Relaxed surfaces of Ge3N2O3 (Cmc21)

Miller indices refer to the conventional cell with roughly a = 15.1 Å, b = 5.7 Å, c = 5.1 Å. A slab's termination, or an adsorbate's site, needn't be the most stable one. Unless it was free, the lattice is the bulk crystal's, which may come from another functional.

A (110) slab (12 Ge, 8 N and 12 O atoms), relaxed in r2SCAN:
32
Lattice="5.1077 0 0 0 8.1043 0 0 0 23.3242" pbc="T T F"
O 3.926 0.787 6.929
N 1.643 2.743 7.157
Ge 3.304 2.364 7.384
O 3.888 6.081 7.947
Ge 3.408 7.732 8.173
O 1.674 7.833 8.359
N 4.288 3.377 8.485
Ge 0.986 3.198 8.757
Ge 3.506 4.876 9.199
N 1.719 4.722 9.512
O 4.209 0.22 9.618
Ge 0.846 0.31 9.813
O 1.263 1.977 10.061
N 4.274 5.225 10.826
Ge 0.961 5.549 10.963
O 1.313 7.284 11.059
O 3.867 2.823 12.265
Ge 3.515 4.559 12.361
N 1.72 4.883 12.499
O 3.817 0.026 13.264
Ge 3.4 1.694 13.511
O 1.655 1.783 13.707
N 4.272 5.386 13.812
Ge 0.952 5.231 14.125
Ge 3.54 6.91 14.568
N 1.734 6.731 14.839
O 4.228 2.275 14.966
Ge 0.854 2.376 15.151
O 1.334 4.026 15.378
Ge 0.75 7.743 15.94
N 4.197 7.364 16.167
O 1.372 1.216 16.395

A (010) slab (24 Ge, 16 N and 24 O atoms), relaxed in r2SCAN:
64
Lattice="5.1077 0 0 0 15.174 0 0 0 25.7071" pbc="T T F"
O 3.958 1.537 6.867
O 3.958 13.637 6.867
Ge 3.479 0 7.599
N 1.646 3.23 7.817
N 1.646 11.944 7.817
O 1.753 0 7.872
Ge 3.314 2.825 7.893
Ge 3.314 12.349 7.893
O 4.27 0 9.159
N 4.293 3.384 9.283
N 4.293 11.79 9.283
Ge 0.905 0 9.435
Ge 0.99 3.095 9.478
Ge 0.99 12.079 9.478
O 3.85 6.119 9.798
O 3.85 9.055 9.798
O 1.275 1.489 10.252
O 1.275 13.685 10.252
Ge 3.502 4.529 10.493
Ge 3.502 10.645 10.493
Ge 3.34 7.587 10.592
N 1.717 4.248 10.728
O 1.597 7.587 10.735
N 1.717 10.926 10.728
N 4.272 4.242 12.131
N 4.272 10.932 12.131
O 4.15 7.587 12.154
Ge 0.787 7.587 12.303
Ge 0.956 4.506 12.377
Ge 0.956 10.668 12.377
O 3.848 1.482 12.634
O 3.848 13.692 12.634
O 1.294 6.105 13.073
O 1.294 9.069 13.073
Ge 3.51 3.081 13.33
Ge 3.51 12.093 13.33
Ge 3.341 0 13.404
O 1.596 0 13.553
N 1.719 3.345 13.576
N 1.719 11.829 13.576
O 4.151 0 14.972
N 4.271 3.339 14.979
N 4.271 11.835 14.979
Ge 0.786 0 15.116
Ge 0.948 3.058 15.214
Ge 0.948 12.116 15.214
O 3.829 6.098 15.455
O 3.829 9.076 15.455
O 1.296 1.468 15.909
O 1.296 13.706 15.909
Ge 3.544 4.492 16.229
Ge 3.544 10.682 16.229
Ge 3.458 7.587 16.272
N 1.739 4.203 16.424
N 1.739 10.971 16.424
O 1.716 7.587 16.548
Ge 0.76 4.762 17.814
O 4.307 7.587 17.836
Ge 0.76 10.412 17.814
N 4.2 4.357 17.89
N 4.2 10.817 17.89
Ge 0.925 7.587 18.108
O 1.404 6.05 18.84
O 1.404 9.124 18.84
